Relaxed surfaces of PrNbBaSrO6 (P21)

Miller indices refer to the conventional cell with roughly a = 6.0 Å, b = 6.0 Å, c = 8.5 Å, beta = 90.2°. A slab's termination, or an adsorbate's site, needn't be the most stable one. Unless it was free, the lattice is the bulk crystal's, which may come from another functional.

A (11-2) slab (8 Ba, 8 Nb, 48 O, 8 Pr and 8 Sr atoms), relaxed in r2SCAN+rVV10 with the first 32 atoms held:
80
Lattice="8.5057 0 0 0.1323 11.9871 0 0 0 27.7768" pbc="T T F"
O 7.662 0.836 11.843
Nb 1.091 0.788 12.348
Sr 3.029 3.636 12.307
Sr 7.334 3.603 12.266
Pr 5.328 0.745 12.371
Pr 5.363 6.723 12.432
O 3.07 6.2 12.515
Nb 1.124 6.7 12.476
O 7.7 7.158 12.469
Ba 3.375 9.847 12.521
Ba 7.707 9.79 12.465
O 3.036 0.785 12.884
O 0.786 2.435 13.459
O 1.522 8.34 13.583
O 5.679 10.848 13.847
O 5.943 4.957 13.852
O 0.872 11.564 13.925
O 5.686 2.193 14.223
O 0.885 5.755 14.206
O 5.077 8.063 14.396
O 3.453 3.837 14.855
Sr 3.125 6.605 15.279
Sr 7.326 6.638 15.319
Pr 1.12 3.747 15.384
Nb 5.388 3.79 15.36
Pr 1.154 9.725 15.445
Ba 3.367 0.804 15.477
Ba 7.54 0.861 15.533
O 7.367 9.202 15.527
Nb 5.421 9.702 15.489
O 3.491 10.159 15.482
O 7.333 3.787 15.896
O 1.096 5.881 8.396
O 5.495 8.246 8.417
O 0.954 0.16 8.45
O 5.132 2.169 8.518
O 3.54 10.065 9.12
Pr 1.194 10.107 9.221
Sr 3.173 0.741 9.301
Sr 7.273 0.799 9.333
Pr 1.041 3.881 9.327
Ba 3.26 6.781 9.338
O 3.404 4.118 9.547
Ba 7.648 6.951 9.485
Nb 5.403 9.689 9.543
O 7.346 10.038 9.476
O 7.269 3.402 9.663
Nb 5.276 3.622 9.664
O 5.605 5.536 10.286
O 5.324 11.643 10.293
O 1.647 1.985 10.867
O 1.346 7.911 10.856
O 5.326 8.772 11.179
O 1.448 11.119 11.249
O 5.108 2.846 11.35
O 0.806 5.04 11.36
O 5.099 5.481 16.447
O 1.543 7.749 16.593
O 5.773 11.342 16.596
O 1.295 1.788 16.712
O 5.025 2.552 16.881
O 5.162 8.613 17.107
O 1.256 4.958 17.464
O 0.962 10.875 17.529
O 7.702 6.733 18.096
Nb 1.195 6.9 18.21
O 3.021 0.244 18.334
Nb 1.129 0.78 18.292
O 7.659 0.88 18.327
Sr 7.433 9.509 18.265
Sr 3.257 9.703 18.388
Ba 7.595 3.663 18.525
Pr 5.342 6.535 18.494
Pr 5.366 0.41 18.637
Ba 3.274 3.711 18.61
O 2.998 6.528 18.811
O 1.04 8.424 19.241
O 5.484 4.535 19.435
O 5.464 10.383 19.401
O 1.294 2.092 19.56

A (112) slab (8 Ba, 8 Nb, 48 O, 8 Pr and 8 Sr atoms), relaxed in r2SCAN+rVV10 with the first 32 atoms held:
80
Lattice="8.5057 0 0 -0.0451 12.0494 0 0 0 27.6327" pbc="T T F"
O 7.322 5.161 11.756
Sr 3.073 2.356 12.188
Sr 7.377 2.397 12.156
Pr 1.109 5.243 12.279
Nb 5.376 5.199 12.256
Ba 7.662 8.223 12.349
O 7.332 10.817 12.334
Pr 1.118 11.329 12.295
Nb 5.387 11.352 12.338
Ba 3.33 8.167 12.405
O 3.452 11.857 12.386
O 3.446 5.205 12.713
O 5.634 6.839 13.405
O 5.987 0.809 13.507
O 0.823 3.278 13.615
O 1.476 9.475 13.739
O 5.774 4.09 13.894
O 5.081 10.238 13.982
O 0.827 6.76 14.121
O 0.928 0.454 14.304
O 3.114 2.144 14.752
Sr 3.123 11.429 15.152
Sr 7.325 11.388 15.185
Nb 1.168 2.182 15.253
Pr 5.406 2.226 15.275
Ba 3.454 5.206 15.345
O 3.123 7.799 15.331
Nb 1.178 8.335 15.335
Pr 5.415 8.312 15.291
Ba 7.628 5.15 15.402
O 7.749 8.84 15.383
O 7.743 2.188 15.71
O 0.955 0.872 8.302
O 5.404 10.495 8.257
O 5.326 4.578 8.361
O 0.967 6.59 8.37
O 3.018 8.277 8.955
Pr 5.347 2.544 9.18
Sr 3.261 5.506 9.173
Pr 5.344 8.502 9.2
Sr 7.507 5.289 9.273
Ba 7.51 11.29 9.324
Ba 3.326 11.393 9.294
Nb 1.149 8.104 9.423
O 7.694 8.396 9.446
O 3.073 2.092 9.536
Nb 1.095 2.224 9.525
O 7.701 2.76 9.488
O 1.429 4.151 10.153
O 1.26 10.025 10.224
O 5.701 0.477 10.749
O 5.029 6.437 10.73
O 1.316 7.237 11.067
O 5.049 9.733 11.143
O 0.911 1.347 11.175
O 5.141 3.49 11.258
O 5.185 0.134 16.396
O 1.393 3.866 16.384
O 5.657 6.34 16.53
O 1.695 9.869 16.469
O 1.572 1.041 16.857
O 0.892 7.11 16.88
O 5.17 3.522 17.298
O 5.283 9.328 17.445
O 7.359 11.023 17.815
Nb 5.368 11.279 18.032
O 7.357 4.837 18.217
Nb 5.49 5.465 18.168
Sr 3.124 8.258 18.163
Sr 7.531 8.322 18.152
Ba 7.629 2.166 18.343
O 3.517 5.553 18.274
Pr 1.214 5.045 18.429
Pr 1.168 11.031 18.383
Ba 3.361 2.063 18.497
O 3.521 11.08 18.54
O 5.673 0.629 19.212
O 1.069 9.011 19.205
O 5.771 6.85 19.299
O 1.267 3.068 19.376

A (110) slab (6 Ba, 6 Nb, 36 O, 6 Pr and 6 Sr atoms), relaxed in r2SCAN+rVV10 with the first 20 atoms held:
60
Lattice="8.4913 0 0 -0.0437 8.5056 0 0 0 26.9792" pbc="T T F"
O 8.283 2.561 12.24
O 6.77 5.044 12.153
O 1.602 5.444 12.18
O 3.946 7.144 12.164
Nb 6.388 3.107 12.475
Pr 2.041 3.153 12.492
Nb 1.972 7.392 12.508
Pr 6.319 7.375 12.461
O 4.414 3.448 12.727
O 2.333 0.818 12.827
O 6.016 1.16 12.85
O 0.077 7.621 13.055
O 6.758 3.414 14.426
Sr 8.418 5.38 14.414
Sr 8.434 1.179 14.466
O 2.344 6.996 14.45
Ba 4.191 0.82 14.691
O 1.59 3.437 14.827
Ba 4.169 5.152 14.771
O 6.028 7.016 14.793
O 3.871 3.248 7.739
O 8.132 7.246 7.669
Pr 6.269 3.152 8.146
Pr 2.022 7.396 8.175
O 1.909 1.221 8.3
O 6.387 0.834 8.384
Nb 2.131 3.141 8.464
O 4.41 7.385 8.509
Nb 6.429 7.393 8.462
O 0.111 3.222 8.569
O 2.009 5.118 8.719
O 6.304 5.423 8.729
Sr 8.446 1.144 10.104
Sr 8.424 5.295 10.208
O 2.579 2.919 10.261
O 6.976 7.568 10.252
Ba 4.227 0.88 10.399
Ba 4.202 5.194 10.37
O 6.068 2.893 10.454
O 1.663 7.69 10.471
O 6.838 0.761 16.438
O 3.96 2.824 16.414
O 1.554 1.151 16.462
O 8.236 6.766 16.471
Nb 1.991 3.078 16.825
Pr 6.356 3.084 16.789
Nb 6.326 7.341 16.764
Pr 2.049 7.36 16.776
O 4.383 7.793 16.949
O 2.366 5.026 17.081
O 5.897 5.387 17.117
O 0.104 3.388 17.4
Sr 8.478 0.934 18.538
Sr 8.374 5.615 18.587
O 2.423 2.715 18.704
O 6.689 7.581 18.663
Ba 4.136 4.8 18.922
Ba 4.23 0.908 18.966
O 5.766 2.837 19.024
O 1.434 7.535 18.97

A (001) slab (4 Ba, 4 Nb, 24 O, 4 Pr and 4 Sr atoms), relaxed in r2SCAN+rVV10 with the first 18 atoms held:
40
Lattice="5.983 0 0 0 6.0457 0 0 0 31.1915" pbc="T T F"
O 0.861 3.229 12.214
Sr 4.389 2.755 12.374
Sr 1.47 5.778 12.369
O 4.998 0.207 12.529
O 2.833 1.138 14.039
O 3.303 4.427 14.03
Nb 4.433 6.03 14.42
Pr 1.441 2.986 14.467
O 0.034 4.882 14.749
O 5.533 1.632 14.8
O 4 5.965 16.391
Ba 1.347 0.146 16.617
Ba 4.45 3.169 16.618
O 1.797 2.942 16.843
O 0.264 4.655 18.434
O 5.763 1.859 18.485
Nb 1.364 3.007 18.814
Pr 4.356 6.009 18.767
O 3.965 5.84 7.987
Ba 1.478 0.203 8.2
Ba 4.285 3.238 8.224
O 1.726 2.884 8.341
O 5.656 1.991 10.019
O 0.388 4.751 9.969
Nb 1.364 3.026 10.275
Pr 4.409 6.037 10.261
O 2.417 1.319 10.6
O 3.067 4.067 10.601
O 2.51 1.416 19.139
O 2.945 4.193 19.241
O 0.866 3.114 20.784
O 5.02 0.325 20.944
Sr 1.474 5.765 20.922
Sr 4.279 2.876 20.975
O 2.853 1.265 22.391
O 3.081 4.584 22.558
Nb 4.467 0.016 22.7
Pr 1.316 2.911 23.034
O 5.819 4.751 22.958
O 5.415 1.468 23.472

A (010) slab (4 Ba, 4 Nb, 24 O, 4 Pr and 4 Sr atoms), relaxed in r2SCAN+rVV10 with the first 16 atoms held:
40
Lattice="5.983 0 0 0.062 8.4911 0 0 0 27.6629" pbc="T T F"
Sr 4.513 8.488 12.046
O 1.921 4.02 12.232
Nb 1.488 2.049 12.298
Pr 1.565 6.395 12.277
O 0.923 0.158 12.52
Ba 4.574 4.245 12.459
O 3.088 1.667 13.452
O 3.427 6.832 13.717
O 0.388 2.429 13.946
O 0.158 6.114 14.173
Sr 1.532 0.003 15.069
Pr 4.48 2.096 15.3
O 4.124 4.472 15.255
Nb 4.557 6.443 15.321
Ba 1.471 4.246 15.482
O 5.122 8.333 15.543
O 0.771 2.012 8.273
O 0.358 6.39 8.466
O 4.325 8.243 8.935
O 4.263 4.502 8.996
Pr 4.737 2.099 9.062
Sr 1.774 8.44 9.109
Ba 1.632 4.173 9.355
Nb 4.718 6.364 9.359
O 2.862 6.52 10.327
O 2.681 1.702 10.733
O 5.825 2.292 11.093
O 5.512 6.33 11.061
O 2.875 6.796 16.438
O 2.455 1.773 16.473
O 5.69 6.072 16.904
O 5.789 2.286 17.254
Sr 4.665 8.448 18.14
Nb 1.665 2.01 18.166
O 1.591 3.982 18.425
Pr 1.746 6.47 18.448
Ba 4.599 4.207 18.621
O 0.998 0.259 18.673
O 3.264 1.878 19.089
O 3.753 6.501 19.278

A (014) slab (12 Ba, 12 Nb, 72 O, 12 Pr and 12 Sr atoms), relaxed in r2SCAN+rVV10 with the first 43 atoms held:
120
Lattice="5.983 0 0 0.062 25.6302 0 0 0 27.3081" pbc="T T F"
O 0.326 2.384 11.396
O 4.062 10 11.906
O 3.026 1.665 11.952
O 0.096 15.227 12
Nb 4.495 16.42 12.071
O 2.895 17.635 12.093
Sr 1.532 22.566 12.055
Pr 4.418 3.551 12.159
Ba 1.409 10.14 12.194
O 5.06 22.96 12.363
O 5.825 5.433 12.522
O 2.556 4.765 13.049
O 5.595 17.848 12.975
O 0.861 0.286 13.067
Pr 1.503 19.236 13.11
Sr 4.451 25.416 13.061
Nb 1.426 6.407 13.212
Ba 4.512 12.992 13.196
O 3.365 20.74 13.175
O 1.859 12.703 13.334
O 0.326 8.088 13.399
O 4.062 15.705 13.909
O 3.026 7.37 13.955
O 0.096 20.931 14.003
Sr 1.47 2.64 14.058
Nb 4.495 22.124 14.074
O 2.895 23.339 14.096
Pr 4.418 9.255 14.162
Ba 1.409 15.844 14.197
O 4.998 3.034 14.366
O 5.825 11.137 14.525
O 5.595 23.553 14.978
Sr 4.389 5.49 15.064
O 0.861 5.991 15.07
O 2.556 10.47 15.052
Pr 1.503 24.941 15.113
O 3.303 0.814 15.177
Nb 1.426 12.112 15.215
Ba 4.512 18.696 15.199
O 1.859 18.407 15.337
O 0.326 13.792 15.402
O 4.062 21.409 15.912
O 3.026 13.074 15.958
O 4.821 3.677 7.33
O 2.756 6.024 8.02
O 3.466 16.098 8.105
Pr 4.459 17.994 8.207
O 0.325 19.607 8.238
Ba 1.571 24.629 8.216
O 4.019 24.703 8.213
Nb 4.337 5.09 8.319
O 4.895 11.6 8.341
Sr 1.302 11.689 8.582
O 5.739 6.191 8.908
O 0.927 14.109 9.034
Sr 4.47 14.116 9.039
Ba 4.432 1.406 9.101
Pr 1.53 7.828 9.097
O 0.644 22.331 9.168
O 2.924 9.626 9.286
O 2.759 19.021 9.264
O 1.81 1.324 9.369
Nb 1.431 20.571 9.392
O 5.846 9.283 9.797
O 3.942 4.211 9.926
Sr 1.721 16.658 9.853
Nb 4.435 10.748 9.963
O 3.075 21.533 10.039
Pr 4.549 23.368 9.963
Ba 1.358 4.254 10.162
O 3.108 12.157 10.319
O 5.141 17.311 10.304
O 5.922 25.284 10.528
O 5.897 11.875 10.869
O 2.651 24.669 11
O 3.386 15.103 11.143
O 0.734 20.27 11.094
Nb 1.445 0.657 11.186
O 1.856 7.001 11.212
Ba 4.555 7.392 11.248
Pr 1.503 13.618 11.177
Sr 4.352 19.657 11.186
Sr 1.581 8.353 15.892
O 0.034 0.986 16.057
Nb 4.376 2.263 16.11
O 2.781 3.426 16.149
Ba 1.423 21.362 16.086
O 5.154 8.282 16.197
Pr 4.431 14.951 16.155
O 5.831 16.863 16.563
O 5.459 3.741 16.926
O 0.832 11.599 17.087
O 2.612 16.215 17.058
O 3.24 6.485 17.195
Ba 4.622 24.63 17.224
O 2.034 24.322 17.346
Pr 1.32 5.159 17.356
Nb 1.451 17.818 17.377
O 0.25 19.501 17.416
Sr 4.33 11.798 17.651
O 4.06 1.552 17.92
Nb 4.477 7.956 17.886
O 3.143 18.831 17.906
O 2.733 8.943 17.99
Sr 1.442 14.044 18.028
Pr 4.429 20.728 18.149
Ba 1.438 1.581 18.266
O 5.01 14.344 18.265
O 0.094 22.501 18.376
O 5.592 6.575 18.563
O 5.198 9.498 18.781
Sr 4.569 16.74 18.793
Pr 1.405 10.414 19.016
O 0.918 17.229 19.046
Nb 1.585 23.477 18.959
O 1.869 3.876 19.124
Ba 4.308 4.184 19.13
O 2.531 12.246 19.245
O 3.084 22.416 19.251
O 1.184 24.918 19.951
